Relaxed structures: Hf3Sc on amorphous SiO2

The learned potential PET-MAD made the oxide and the electrode by melting and quenching. DFT then relaxed the atoms toward forces of 0.1 eV/Å.

A periodic stack of oxide and electrode (Hf40O68Sc13Si34), relaxed in r2SCAN:
155
Lattice="10.5 0 0 0 10.5 0 0 0 25.792" pbc="T T T"
Si 5.044 1.407 0.069
O 3.698 2.265 0.245
Si 1.877 7.65 0.235
O 4.623 10.342 0.191
O 1.338 6.106 0.252
O 3.488 7.893 0.33
O 8.035 3.499 0.404
O 8.434 9.525 0.379
O 6.089 8.204 0.46
Si 2.393 2.909 0.913
Si 4.663 8.872 0.883
O 6.214 1.71 1.155
Si 7.509 8.484 1.181
O 8.377 7.093 1.262
O 1.292 8.573 1.433
Si 7.575 2.477 1.612
O 1.6 1.808 1.79
O 2.882 4.082 1.913
O 8.693 1.356 2.067
O 4.637 9.006 2.513
Si 8.644 6.463 2.696
O 7.203 8.933 2.713
O 9.61 5.093 2.784
O 7.25 3.301 2.973
Si 1.219 9.118 2.971
O 10.181 9.724 3.008
Si 9.399 0.615 3.338
Si 1.614 1.509 3.384
O 2.088 10.441 3.447
Si 3.323 3.929 3.458
O 4.758 3.233 3.567
O 7.283 6.234 3.554
Si 5.827 9.084 3.65
O 9.613 7.199 3.834
O 1.834 7.852 3.826
O 0.084 1.608 3.96
O 3.28 5.451 4.021
O 2.365 2.754 4.133
Si 6.216 3.272 4.228
Si 10.011 5.654 4.293
O 6.001 10.48 4.423
O 8.531 0.523 4.69
Si 2.312 6.57 4.697
O 5.565 7.992 4.836
O 0.956 5.593 4.955
Si 7.368 5.724 5.116
O 6.241 4.601 5.165
O 6.614 2.186 5.335
O 8.895 5.119 5.339
Si 7.104 0.325 5.673
O 7.522 9.151 6.087
O 2.689 6.877 6.205
Sc 9.801 1.481 6.314
O 7.158 6.693 6.398
Si 6.18 8.144 6.441
Sc 1.026 5.747 7.283
Hf 6.855 2.28 7.451
Hf 2.226 2.804 7.542
Sc 9.066 8.824 7.542
Sc 3.528 7.715 7.88
Hf 1.109 0.242 8.532
Hf 4.369 1.095 8.637
Sc 7.355 6.137 8.694
Hf 10.22 3.118 8.874
Hf 4.669 4.144 8.851
Hf 6.049 9.099 9.209
Hf 0.879 7.882 9.533
Sc 8.635 0.625 9.683
Hf 2.192 5.212 9.909
Hf 7.361 3.449 10.211
Hf 2.266 2.183 10.461
Sc 4.613 6.695 10.662
Hf 9.831 5.539 10.757
Hf 8.545 8.314 10.772
Sc 3.34 9.511 10.758
Hf 5.82 0.997 11.318
Hf 0.549 10.158 11.677
Sc 9.85 2.628 11.852
Hf 4.627 3.814 11.953
Hf 7.117 5.803 12.085
Hf 1.607 7.207 12.352
Hf 5.987 8.653 12.598
Hf 1.755 4.182 12.731
Hf 8.378 0.138 12.874
Hf 3.115 1.338 13.142
Hf 7.151 3.037 13.462
Hf 4.414 6.247 13.852
Hf 8.66 7.736 13.863
Hf 3.309 9.044 14.198
Hf 9.755 4.852 14.273
Hf 5.659 0.574 14.524
Hf 0.54 1.937 14.65
Hf 0.52 9.303 15.046
Hf 3.169 3.697 15.115
Hf 7.03 5.502 15.334
Hf 1.778 6.498 15.341
Hf 5.745 8.3 15.763
Sc 8.279 9.962 15.886
Hf 8.511 2.628 16.134
Hf 3.159 1.004 16.242
Hf 5.611 2.861 16.437
Hf 9.654 6.991 16.542
Hf 0.681 4.054 16.772
Sc 4.234 5.705 17.165
Sc 2.527 8.744 17.404
Hf 6.041 0.272 17.613
Sc 0.255 0.675 17.602
O 2.215 0.378 18.604
Si 4.175 8.734 19.65
O 7.324 0.717 19.769
O 2.624 2.725 19.776
O 4.314 4.885 19.79
O 5.12 10.303 19.818
O 9.489 9.518 19.894
Si 2.319 1.143 20.045
O 5.152 7.414 20.105
O 5.226 2.501 20.205
Si 3.916 3.43 20.467
Si 5.905 1.096 20.571
Si 8.114 10.078 20.643
O 0.837 0.862 20.684
Si 4.784 6.062 20.873
O 3.31 8.861 21.114
Si 10.382 10.165 21.152
O 3.339 0.857 21.326
O 7.088 9.008 21.299
O 9.025 0.294 21.826
O 5.991 5.417 21.809
O 3.487 6.226 21.868
O 3.545 3.672 22.041
O 6.51 1.315 22.086
O 0.536 9.046 22.108
Si 3.549 9.989 22.231
Si 6.405 8.842 22.791
O 5.057 9.791 22.85
Si 3.299 5.018 22.945
O 5.852 7.425 23.278
Si 5.968 5.82 23.419
O 2.447 10.111 23.434
O 7.8 3.243 23.517
Si 6.976 1.844 23.559
Si 1.017 9.353 23.641
O 1.845 5.073 23.651
O 7.685 9.086 23.749
O 4.561 5.187 23.992
O 10.241 10.094 24.333
O 5.596 1.865 24.408
O 7.21 5.466 24.411
O 8.006 0.981 24.461
O 1.335 8.089 24.564
Si 8.643 10.03 24.645
Si 8.258 4.24 24.738
O 9.808 4.796 24.675
Si 0.919 4.912 24.992
O 1.36 3.497 25.632

A periodic stack of oxide and electrode (Hf40O68Sc13Si34), relaxed in r2SCAN:
155
Lattice="10.5 0 0 0 10.5 0 0 0 26.4465" pbc="T T T"
O 0.928 6.377 0.09
O 2.329 4.143 0.525
O 5.028 9.268 0.688
Si 6.417 8.523 1.013
O 7.564 9.661 1.161
Si 3.988 10.395 1.161
O 9.699 8.195 1.27
Si 0.204 6.932 1.458
O 2.657 9.582 1.596
O 9.84 0.343 1.762
Si 8.964 9.495 1.937
O 1.451 1.938 2.047
Si 2.233 3.39 1.97
O 9.875 5.67 2.065
O 4.712 0.758 2.33
O 6.287 7.637 2.373
O 9.669 3 2.526
O 3.723 3.173 2.531
O 1.295 7.49 2.527
Si 10.452 1.566 2.618
Si 2.487 8.532 2.814
O 1.404 4.34 2.989
Si 10.284 4.431 3.026
O 3.811 7.674 3.053
Si 4.46 1.988 3.347
O 8.57 9.362 3.506
Si 5.301 7.735 3.696
O 5.791 2.618 4.018
O 2.209 9.498 4.091
O 10.363 1.074 4.179
O 8.683 6.991 4.401
O 5.541 9.203 4.396
O 3.488 1.398 4.519
O 9.833 4.682 4.55
O 5.407 6.647 4.857
Si 8.726 8.541 4.879
O 7.282 4.672 5.006
Si 2.779 0.088 5.131
Si 8.634 5.562 5.191
Si 6.211 3.483 5.336
O 10.164 9.151 5.497
Si 10.486 0.286 5.598
O 1.53 0.548 6.034
O 4.858 4.103 6.02
Si 5.476 9.565 6.02
O 7.76 8.727 6.147
O 3.764 9.871 6.195
O 6.982 2.421 6.351
O 8.985 6.007 6.704
Hf 5.006 6.185 6.803
O 9.708 0.916 6.86
Sc 10.35 7.332 7.55
Hf 3.423 3.645 7.607
Hf 6.158 1.122 7.856
Si 7.762 3.169 7.889
Sc 0.228 2.442 8.022
Hf 6.848 8.517 8.001
Sc 3.655 8.757 7.995
Sc 7.848 5.67 8.426
Sc 9.123 10.486 8.72
Hf 2.537 6.185 8.9
Hf 5.466 3.685 9.504
Sc 3.477 1.181 9.592
Hf 10.477 5.099 9.876
Hf 5.3 6.612 9.912
Sc 1.189 8.846 10.099
Hf 8.213 2.367 10.397
Hf 8.961 7.679 10.398
Hf 6.382 10.355 10.545
Hf 2.538 3.756 10.754
Hf 0.587 1.305 10.857
Sc 3.842 8.913 11.226
Hf 7.433 4.991 11.578
Hf 1.752 6.363 12.026
Hf 5.526 2.535 12.076
Hf 8.787 10.318 12.095
Hf 10.307 3.842 12.385
Hf 6.665 7.882 12.439
Hf 2.862 1.222 12.612
Hf 4.594 5.364 12.642
Hf 9.443 6.772 13.383
Sc 0.996 9.248 13.377
Hf 7.903 2.397 13.612
Hf 5.742 0.056 13.809
Sc 3.736 8.026 13.982
Hf 2.36 3.899 14.072
Hf 0.241 1.483 14.418
Hf 6.902 5.265 14.592
Hf 8.599 9.473 14.817
Hf 5.132 2.742 15.243
Hf 9.656 4.299 15.25
Hf 1.327 6.541 15.254
Hf 2.995 0.486 15.381
Hf 6.116 8.067 15.675
Hf 4.24 5.649 16.018
Sc 8.086 1.592 16.402
Hf 9.021 6.996 16.451
Hf 0.454 9.649 16.519
Sc 1.581 3.465 16.907
Hf 3.203 8.281 16.924
Hf 5.395 0.259 17.152
Sc 6.819 4.456 17.441
Hf 7.938 9.331 17.687
Hf 5.685 7.138 18.426
O 0.444 3.447 18.935
O 2.562 2.27 19.747
O 5.029 1.259 19.984
Si 0.991 2.316 20.085
O 8.736 4.444 20.111
Si 7.593 5.685 20.076
O 4.705 6.668 20.109
O 0.359 0.829 20.191
Si 10.333 4.422 20.22
O 0.171 8.594 20.251
O 4.472 4.01 20.401
Si 3.989 2.499 20.47
O 0.378 5.918 20.549
O 8.498 7.004 20.577
Si 10.043 7.261 20.986
Si 4.955 5.431 21.104
Si 0.224 9.986 21.119
O 0.504 3.339 21.27
O 6.571 5.313 21.341
Si 4.922 0.614 21.526
O 4.128 9.714 21.677
O 9.297 9.95 21.941
O 3.927 1.865 21.985
O 1.513 9.914 22.096
O 6.29 0.623 22.38
O 4.121 5.562 22.5
O 10.084 7.617 22.605
Si 2.91 9.403 22.738
O 2.861 7.831 23.102
Si 9.162 8.853 23.19
O 10.359 1.882 23.435
O 7.754 8.144 23.592
Si 3.775 6.609 23.69
Si 6.364 0.722 24.02
O 5.201 7.271 24.131
O 3.213 10.25 24.077
O 7.844 1.262 24.436
O 9.642 9.837 24.421
Si 9.456 0.975 24.509
O 5.087 1.616 24.498
O 2.347 2.171 24.559
Si 6.46 8.175 24.601
O 6.09 9.752 24.622
Si 0.775 2.557 24.664
Si 3.554 1.133 24.851
O 0.783 4.174 24.912
O 2.935 5.836 24.878
O 10.319 1.69 25.745
Si 1.758 5.159 25.812
O 6.797 7.681 26.113
O 3.549 0.896 26.439

A periodic stack of oxide and electrode (Hf40O68Sc13Si34), relaxed in r2SCAN:
155
Lattice="10.5 0 0 0 10.5 0 0 0 26.7603" pbc="T T T"
Si 1.931 9.609 0.133
O 1.694 5.623 0.433
Si 0.593 6.834 0.512
O 1.439 8.19 0.662
O 6.246 8.348 0.83
O 4.163 4.687 0.927
Si 4.326 3.063 1.029
Si 1.607 1.746 1.344
O 1.924 0.157 1.357
O 2.955 2.538 1.708
O 10.039 6.853 1.741
O 6.91 0.211 1.898
O 5.583 2.55 1.898
Si 6.653 9.123 2.182
O 0.416 2.101 2.383
O 8.038 8.453 2.718
Si 6.452 1.503 2.781
Si 9.192 7.357 3.036
O 5.365 9.017 3.181
O 7.716 2.271 3.424
O 8.481 6.027 3.645
Si 0.375 2.694 3.885
O 10.406 4.237 3.891
O 3.261 0.259 4.082
O 5.665 0.907 4.058
O 10.184 7.951 4.193
Si 4.743 10.085 4.255
O 1.848 2.513 4.479
Si 9.229 5.045 4.693
O 9.831 1.902 4.903
Si 8.222 2.375 4.969
Si 2.682 1.329 5.174
O 8.231 3.963 5.342
O 1.786 6.917 5.443
Si 0.22 7.349 5.63
O 4.702 9.37 5.687
O 3.462 4.662 5.865
O 9.87 5.965 5.858
O 7.485 1.515 6.062
O 3.844 2.031 6.107
O 1.803 0.515 6.258
Si 2.838 6.082 6.376
O 4.059 7.095 6.808
Si 4.261 3.536 6.934
O 10.362 8.36 6.864
Si 4.968 8.536 7.125
Sc 0.029 1.038 7.222
Hf 8.313 8.811 7.705
Sc 3.315 0.495 7.83
O 2.06 5.791 7.789
Hf 6.782 1.442 7.967
Sc 1.824 3.894 8.628
Hf 6.914 6.25 8.999
Sc 3.627 6.548 9.034
Hf 0.485 8.838 9.008
Hf 8.866 3.406 9.168
Hf 5.976 9.26 9.328
Hf 5.047 3.809 9.404
Hf 8.88 0.338 9.757
Hf 1.28 1.157 10.018
Hf 0.022 6.023 10.324
Sc 4.417 1.135 10.572
Hf 3.017 9.139 10.633
Hf 8.309 8.077 10.759
Hf 6.982 2.296 11.121
Hf 2.707 3.613 11.46
Hf 5.358 7.371 11.489
Hf 7.957 5.145 11.568
Hf 10.26 3.281 11.725
Hf 2.511 6.58 12.013
Hf 0.39 8.676 12.106
Hf 5.225 4.631 12.523
Sc 6.4 9.93 12.55
Sc 1.671 1.09 12.905
Sc 8.903 0.858 13.123
Hf 10.396 5.728 13.337
Hf 4.528 1.931 13.388
Hf 3.474 9.301 13.737
Hf 6.946 6.687 13.988
Hf 7.588 3.827 14.251
Sc 2.305 3.891 14.52
Sc 8.963 8.662 14.622
Hf 4.033 6.473 14.809
Hf 10.153 2.792 14.955
Hf 1.231 7.559 15.134
Hf 6.458 1.396 15.344
Hf 6.027 9.054 15.576
Hf 0.89 10.412 15.557
Hf 4.979 3.838 15.931
Hf 3.481 1.156 15.975
Hf 9.415 5.727 16.147
Sc 8.84 0.535 16.562
Hf 6.179 6.377 16.873
Hf 3.34 8.648 16.856
Hf 2.181 5.565 16.968
Sc 7.714 3.249 17.54
Hf 8.21 8.319 17.54
Hf 0.753 2.176 17.612
Hf 0.519 8.348 17.954
Sc 5.922 0.64 18.176
Si 9.465 0.295 18.989
O 6.908 2.322 19.246
O 0.393 2.925 19.431
O 0.424 10.038 19.677
O 0.821 7.595 20.235
O 6.198 0.293 20.549
O 8.81 0.909 20.473
O 1.575 4.99 20.472
Si 7.338 1.556 20.595
Si 0.695 3.624 20.801
Si 0.559 9.079 20.963
Si 1.49 6.417 21.192
O 2.94 6.968 21.636
O 9.909 4.144 21.711
O 9.645 9.02 21.679
O 4.472 9.08 21.697
O 1.543 2.653 21.809
O 1.826 9.324 21.936
Si 5.796 9.954 21.908
O 7.096 2.314 22.027
Si 3.141 8.426 22.324
O 7.059 9.008 22.288
O 0.534 6.338 22.509
Si 8.576 9.133 22.854
O 5.478 0.57 23.046
Si 10.275 4.999 23.058
Si 6.242 1.978 23.376
Si 1.458 2.673 23.423
O 8.696 0.041 23.622
O 5.261 3.194 23.803
O 0.857 4.116 23.884
O 8.95 7.98 23.886
O 3.21 8.244 23.92
O 0.475 1.55 24.023
O 9.047 5.414 24.029
O 2.884 2.35 24.083
O 7.088 1.697 24.729
Si 4.02 3.185 24.853
Si 8.971 6.773 24.93
O 5.536 8.396 25.045
Si 8.128 0.518 25.064
O 3.384 4.629 25.218
Si 3.963 8.254 25.346
Si 0.339 1.131 25.569
O 0.91 10.128 25.748
O 7.638 6.987 25.828
O 7.6 9.713 25.847
O 10.267 6.803 25.884
O 9.284 1.161 25.975
Si 6.777 8.348 26.073
O 3.754 6.931 26.233
O 3.408 9.485 26.239
O 4.454 2.495 26.263
O 1.127 2.12 26.593
Si 3.218 5.47 26.606

A periodic stack of oxide and electrode (Hf40O68Sc13Si34), relaxed in r2SCAN:
155
Lattice="10.5 0 0 0 10.5 0 0 0 26.1221" pbc="T T T"
Si 2.181 1.884 0.149
O 6.918 4.601 0.443
O 4.218 8.3 0.442
Si 8.181 3.609 0.524
O 0.838 2.398 0.919
Si 5.429 4.996 0.919
O 3.395 1.915 1.195
O 9.493 4.316 1.155
O 9.077 8.744 1.354
O 7.838 2.325 1.458
O 1.562 4.771 1.73
Si 0.353 3.693 1.76
O 5.417 6.378 1.752
Si 4.337 7.569 1.907
O 4.948 3.875 1.962
O 0.27 6.967 2.307
Si 4.36 2.447 2.358
O 2.913 6.955 2.385
O 5.613 1.431 2.547
Si 9.99 8.337 2.623
Si 1.585 6.104 2.662
Si 7.127 1.914 2.841
O 4.87 8.604 3.011
O 0.612 9.438 3.014
O 0.059 3.385 3.348
O 7.941 0.701 3.576
O 3.623 2.647 3.783
O 7.097 3.18 3.897
O 9.043 8.223 3.917
O 1.961 0.755 4.215
O 1.391 5.526 4.186
Si 0.962 10.022 4.487
Si 5.115 8.593 4.615
Si 0.628 4.166 4.661
Si 2.661 2.016 4.909
Si 8.602 0.619 5.05
O 6.685 8.289 4.978
O 10.119 0.161 5.115
O 8.204 6.021 5.08
Si 8.154 7.622 5.101
O 4.892 10.145 5.081
O 1.657 3.172 5.433
O 4.264 7.496 5.38
Si 7.178 2.937 5.501
O 1.549 8.933 5.502
O 8.606 2.141 5.704
O 5.935 2.001 5.903
O 10.056 4.451 5.851
Si 4.898 0.793 6.204
O 3.447 1.522 6.241
O 7.784 10.454 6.252
O 7.343 4.182 6.513
Si 8.678 5.283 6.505
O 8.631 8.028 6.601
Si 1.64 8.316 7.078
Sc 4.223 6.788 7.199
Hf 6.976 9.028 7.534
O 5.221 0.098 7.642
Sc 8.777 1.17 7.859
Sc 0.44 4.515 7.93
Hf 9.316 7.221 8.484
Hf 7.22 4.234 8.972
Sc 2.277 2.126 9.246
Sc 1.873 7.188 9.235
Hf 4.185 9.184 9.154
Hf 6.11 1.235 9.272
Hf 0.59 9.962 9.329
Hf 4.158 4.926 9.798
Hf 6.368 7.065 9.86
Hf 8.194 9.637 10.134
Hf 9.855 2.628 10.233
Hf 1.388 4.78 10.81
Hf 4.374 2.389 11.272
Sc 8.997 5.485 11.397
Hf 2.639 10.241 11.484
Hf 0.192 8.044 11.642
Hf 3.884 7.251 11.741
Hf 5.584 9.935 11.68
Hf 7.349 1.886 11.778
Hf 6.148 4.758 11.897
Hf 10.127 0.233 12.173
Hf 1.586 2.463 12.402
Sc 7.646 8.012 12.791
Hf 3.509 4.578 13.377
Hf 9.436 2.962 13.601
Hf 0.71 5.847 13.708
Sc 4.105 1.427 13.859
Hf 2.304 8.578 14.003
Hf 7.798 0.223 14.331
Hf 5.565 6.413 14.42
Hf 6.517 3.037 14.522
Hf 10.014 8.457 14.671
Sc 8.327 5.469 14.779
Sc 5.073 9.259 14.798
Hf 0.841 0.74 14.958
Hf 1.219 3.685 15.655
Hf 2.854 6.324 15.988
Hf 7.53 8.11 16.102
Hf 4.08 3.45 16.344
Hf 3.366 0.54 16.574
Hf 6.129 0.931 16.762
Hf 8.532 3.034 16.868
Hf 1.365 9.091 16.947
Hf 9.142 0.039 17.034
Sc 10.343 6.166 16.968
Sc 6.361 5.332 17.261
Sc 4.635 8.617 17.763
Hf 1.079 1.642 17.894
Si 2.32 4.602 18.045
O 7.608 4.071 18.504
Hf 4.117 2.228 19.035
O 2.166 1.927 19.761
O 2.111 4.508 19.825
O 5.547 3.205 19.994
Si 7.079 3.679 20.005
O 7.951 2.414 20.549
O 10.439 3.106 20.51
Si 1.567 3.201 20.599
O 7.256 5.014 20.973
O 9.895 0.575 21.086
Si 9.368 2.11 21.219
O 0.794 8.712 21.209
O 9.336 6.615 21.289
Si 10.348 7.628 22.035
Si 0.078 9.975 22.038
Si 8.068 5.898 22.051
O 1.946 2.91 22.152
O 9.536 8.899 22.748
O 9.238 2.374 22.802
O 7.278 7.122 22.806
O 0.648 6.755 23.14
O 0.966 0.161 23.226
O 8.578 4.925 23.236
O 2.979 4.732 23.528
Si 1.901 3.537 23.634
Si 9.321 3.618 23.816
O 0.386 3.968 24.024
O 5.587 8.95 24.083
O 3.832 7.049 24.206
Si 6.92 7.945 24.155
Si 0.941 7.148 24.692
O 1.698 8.58 24.677
Si 3.291 5.657 24.793
Si 1.104 10.071 24.751
O 2.445 2.704 24.906
O 7.99 8.792 24.98
Si 4.831 7.918 25.112
O 8.588 3.135 25.163
O 6.187 6.97 25.263
O 1.848 6.048 25.445
O 10.063 7.334 25.504
O 10.164 10.028 25.474
O 2.068 0.379 25.733
O 4.306 5.015 25.863
Si 9.304 8.724 25.874

A periodic stack of oxide and electrode (Hf40O68Sc13Si34), relaxed in r2SCAN:
155
Lattice="10.5 0 0 0 10.5 0 0 0 26.4829" pbc="T T T"
O 5.743 4.479 0.105
Si 0.704 0.357 0.339
Si 0.825 5.951 0.549
O 1.461 1.759 0.77
Si 0.483 3.065 0.932
O 7.469 9.638 0.969
O 4.978 7.865 1.252
O 0.884 4.556 1.39
O 0.99 9.775 1.509
Si 5.706 5.014 1.625
O 0.612 7.166 1.6
O 6.986 6.077 1.812
O 9.881 2.635 2.052
O 4.263 5.628 2.089
Si 1.212 8.435 2.414
Si 4.188 7.224 2.515
Si 7.55 9.881 2.566
O 2.744 7.951 2.702
O 6.336 4.054 2.826
O 9.05 10.428 2.877
O 6.401 0.471 2.985
O 9 4.8 3.19
Si 7.463 5.238 3.153
Si 9.705 3.389 3.467
O 7.367 8.555 3.495
O 0.425 8.852 3.804
O 5.004 7.417 3.884
O 0.771 0.962 4.137
Si 10.137 10.273 4.074
O 0.667 3.557 4.193
Si 5.593 0.711 4.368
O 4.021 1.114 4.359
O 8.789 2.514 4.481
O 7.205 6.111 4.467
Si 6.509 7.58 4.484
Si 1.051 2.264 5.086
O 5.47 9.762 5.098
O 9.25 0.083 5.449
O 6.32 1.751 5.372
Si 3.35 0.92 5.864
Si 9.021 1.668 5.855
O 2.434 2.299 5.886
O 6.572 7.869 6.108
O 2.526 10.088 6.131
O 0.009 2.197 6.373
Si 5.721 9.231 6.643
O 4.444 1.147 7.102
Si 6.256 1.642 7.061
O 8.069 2.06 7.077
Sc 2.575 8.328 7.163
O 6.753 10.461 7.156
Hf 3.184 5.432 8.242
Hf 5.261 7.22 8.271
Sc 0.902 2.762 8.414
Sc 7.925 9.894 8.813
Hf 7.646 3.012 9.009
Hf 4.511 2.579 9.125
Hf 4.462 10.109 9.102
Hf 0.619 6.508 9.239
Sc 8.134 6.456 9.205
Hf 0.85 9.731 9.34
Hf 3.026 7.804 10.264
Hf 5.676 5.022 10.364
Hf 9.676 1.246 10.632
Hf 9.853 4.302 10.688
Hf 2.467 4.433 10.764
Hf 2.316 1.442 10.941
Hf 6.165 8.309 10.859
Hf 6.444 0.918 11.078
Hf 9.213 8.621 11.25
Sc 7.816 6.186 12.378
Sc 0.755 6.593 12.374
Hf 4.555 3.11 12.452
Hf 0.987 9.828 12.477
Hf 4.141 9.885 12.473
Sc 7.626 3.193 12.588
Hf 4.385 6.47 12.764
Sc 0.188 2.581 12.979
Hf 8.298 0.138 13.557
Sc 2.281 4.494 13.852
Sc 6.362 8.29 14.205
Hf 2.683 1.154 14.475
Hf 5.733 1.476 14.531
Hf 9.57 8.071 14.454
Hf 2.416 8.509 14.64
Hf 9.359 5.059 14.693
Hf 6.279 4.748 14.82
Hf 8.133 2.507 15.901
Hf 0.528 2.755 15.867
Hf 4.261 6.706 15.881
Hf 0.211 10.334 15.964
Hf 1.306 6.121 16.136
Hf 3.708 3.472 16.176
Hf 4.684 9.865 16.375
Hf 7.86 9.859 16.485
Sc 6.951 6.721 17.317
Hf 9.767 7.833 17.469
Hf 2.396 1.138 17.631
Hf 9.283 4.661 17.741
Hf 2.414 8.394 17.69
Sc 6.185 3.469 17.916
Si 1.501 4.067 17.89
Hf 3.527 5.489 18.475
Sc 9.946 1.927 18.744
O 7.217 5.059 18.961
O 2.558 7.126 19.439
O 1.513 1.734 19.466
O 9.153 3.672 19.799
Si 7.99 4.651 20.375
Si 2.195 6.803 20.977
Si 1.542 1.561 21.051
O 8.597 5.989 21.089
O 10.486 0.885 21.221
O 3.029 5.381 21.201
O 9.543 8.512 21.213
O 2.575 0.354 21.409
O 6.949 3.928 21.418
O 0.675 6.494 21.431
Si 9.662 6.974 21.811
O 2.75 8.119 21.753
O 1.962 2.944 21.898
Si 9.932 9.961 21.903
O 4.501 3.432 22.32
Si 3.039 4.151 22.312
Si 2.329 9.561 22.34
Si 6.098 3.269 22.641
O 8.521 10.352 22.572
O 0.744 9.542 22.768
O 6.606 1.72 22.855
O 9.402 6.851 23.418
Si 7.825 0.908 23.568
O 2.771 5.02 23.715
O 3.138 9.811 23.706
O 9 1.943 24.034
O 6.315 4.006 24.052
O 1.988 7.612 24.482
Si 2.833 6.234 24.828
O 7.417 0.127 24.931
Si 8.991 6.736 24.998
Si 2.391 9.137 24.973
O 4.344 6.723 25.21
O 7.794 5.671 25.273
Si 6.951 4.305 25.499
O 8.605 8.242 25.481
O 6.042 8.594 25.484
O 1.219 10.119 25.475
Si 9.163 2.22 25.621
O 10.358 3.265 25.921
O 10.207 6.171 25.893
Si 7.434 9.295 25.874
O 7.803 3.017 26.05
Si 4.726 8.011 26.153
O 3.463 9.025 26.157
O 2.232 5.796 26.253
O 9.668 0.854 26.421

A periodic stack of oxide and electrode (Hf40O68Sc13Si34), relaxed in r2SCAN:
155
Lattice="10.5 0 0 0 10.5 0 0 0 24.7166" pbc="T T T"
O 8.732 2.67 0.121
O 2.616 4.44 0.082
Si 6.298 4.9 0.162
O 5.076 9.581 0.211
O 7.61 9.949 0.223
O 4.936 5.634 0.539
Si 3.739 10.456 0.633
O 0.286 5.375 0.771
O 2.749 6.926 0.832
O 0.704 2.742 1.023
Si 10.332 6.907 1.028
Si 1.375 4.234 1.119
O 2.642 9.458 1.268
Si 9.669 2.265 1.384
O 7.153 4.722 1.52
Si 7.925 0.011 1.724
O 9.444 0.658 1.683
O 3.865 1.142 1.729
O 8.865 6.79 1.668
Si 2.339 8.014 1.929
O 6.986 1.287 2.061
O 0.737 7.763 2.067
Si 7.824 5.85 2.455
O 9.13 3.168 2.565
O 1.872 4.492 2.647
O 5.253 3.113 2.855
O 7.578 9.399 2.857
O 6.694 6.865 2.987
Si 4.116 1.916 3.135
O 3.123 7.761 3.292
Si 6.424 2.052 3.367
O 8.48 5.171 3.81
Si 6.87 8.262 3.803
O 2.75 2.375 3.86
Si 1.747 3.665 4.038
O 5.24 1.1 4.061
Si 9.07 3.605 4.162
O 7.634 2.51 4.367
O 0.216 3.291 4.358
O 5.39 8.547 4.368
Si 3.851 8.108 4.706
O 7.891 7.961 5.038
O 2.288 4.515 5.323
O 3.102 9.292 5.447
O 3.76 6.724 5.678
O 8.868 3.926 5.853
Sc 8.024 5.984 5.915
O 1.192 7.091 5.904
Si 2.274 5.902 6.324
Sc 8.032 2.042 6.507
Hf 8.739 8.984 6.685
Sc 1.902 8.91 6.932
Si 10.326 6.866 7.28
Hf 2.32 3.207 7.549
Sc 4.541 6.326 7.725
Hf 9.841 4.197 7.772
Hf 5.427 1.719 8.07
Hf 10.471 1.082 8.287
Hf 6.611 4.55 8.803
Hf 7.878 7.118 8.768
Hf 7.876 10.299 9.031
Hf 1.631 5.739 9.125
Hf 5.458 8.861 9.098
Hf 2.878 0.725 9.188
Hf 10.449 8.696 9.333
Hf 8.065 2.445 9.56
Hf 4.01 3.619 9.996
Hf 2.868 8.191 10.037
Hf 1.049 2.987 10.283
Sc 9.146 5.1 10.729
Hf 5.519 0.764 10.794
Hf 5.126 6.311 10.866
Hf 7.546 8.642 11.34
Sc 9.284 0.718 11.697
Hf 6.466 3.624 11.942
Sc 1.942 10.3 11.879
Sc 10.4 7.674 12.21
Hf 1.605 4.85 12.403
Sc 4.933 8.876 12.477
Hf 3.776 2.219 12.638
Hf 2.646 7.399 13.222
Hf 9.18 3.494 13.338
Hf 7.286 6.164 13.307
Hf 4.479 5.019 13.713
Sc 6.398 1.008 13.752
Sc 1.347 2.258 14.227
Hf 10.444 10.092 14.309
Hf 7.704 8.87 14.372
Hf 3.42 10.451 14.735
Hf 9.871 6.478 14.929
Hf 6.906 3.897 15.12
Hf 4.705 7.592 15.287
Hf 4.166 2.478 15.617
Sc 2.139 5.249 15.586
Hf 8.528 1.282 15.774
Hf 1.633 8.304 15.988
Sc 9.905 3.793 16.306
Hf 7.337 6.866 16.508
Hf 6.052 9.813 16.643
Hf 1.19 0.747 16.758
Hf 9.383 8.933 16.823
O 7.384 0.597 17.682
Hf 0.065 6.391 17.752
O 9.18 1.878 18.858
Si 7.059 8.168 18.887
Si 7.617 1.416 19.052
O 1.464 1.606 19.109
O 6.676 6.554 19.146
O 6.71 2.747 19.206
O 4.16 2.219 19.261
O 5.842 9.152 19.694
Si 10.453 1.801 19.809
O 0.843 5.689 19.79
Si 5.353 3.074 20.007
O 5.078 4.664 19.981
Si 2.793 1.959 20.071
O 8.059 8.569 20.24
O 7.386 0.61 20.444
Si 6.069 5.854 20.458
O 10.411 3.243 20.579
O 2.437 3.428 20.68
O 10.325 0.527 20.757
Si 1.094 4.303 20.778
O 2.836 7.104 20.769
Si 6.938 9.592 20.855
Si 1.349 6.637 21.11
O 3.005 0.847 21.216
O 7.227 5.141 21.354
O 5.354 6.974 21.399
O 5.322 2.593 21.56
O 0.535 7.85 21.717
Si 3.91 7.433 21.942
O 1.236 5.287 22.061
Si 10.399 0.277 22.346
O 8.765 6.986 22.331
O 3.706 9.005 22.322
O 7.745 2.413 22.422
O 6.561 9.475 22.458
Si 2.875 10.391 22.53
Si 8.117 5.566 22.637
O 9.367 9.594 22.734
O 1.308 10.145 22.75
Si 9.851 8.041 22.827
Si 6.205 2.458 22.902
O 9.236 4.41 22.926
O 10.218 1.755 22.988
O 3.549 6.447 23.169
Si 9.037 2.833 23.276
O 5.917 1.12 23.708
O 3.287 0.6 23.921
O 7.199 5.843 23.926
O 5.922 3.62 23.977
Si 6.313 10.09 23.967
O 10.306 7.702 24.33
Si 3.465 5.83 24.659
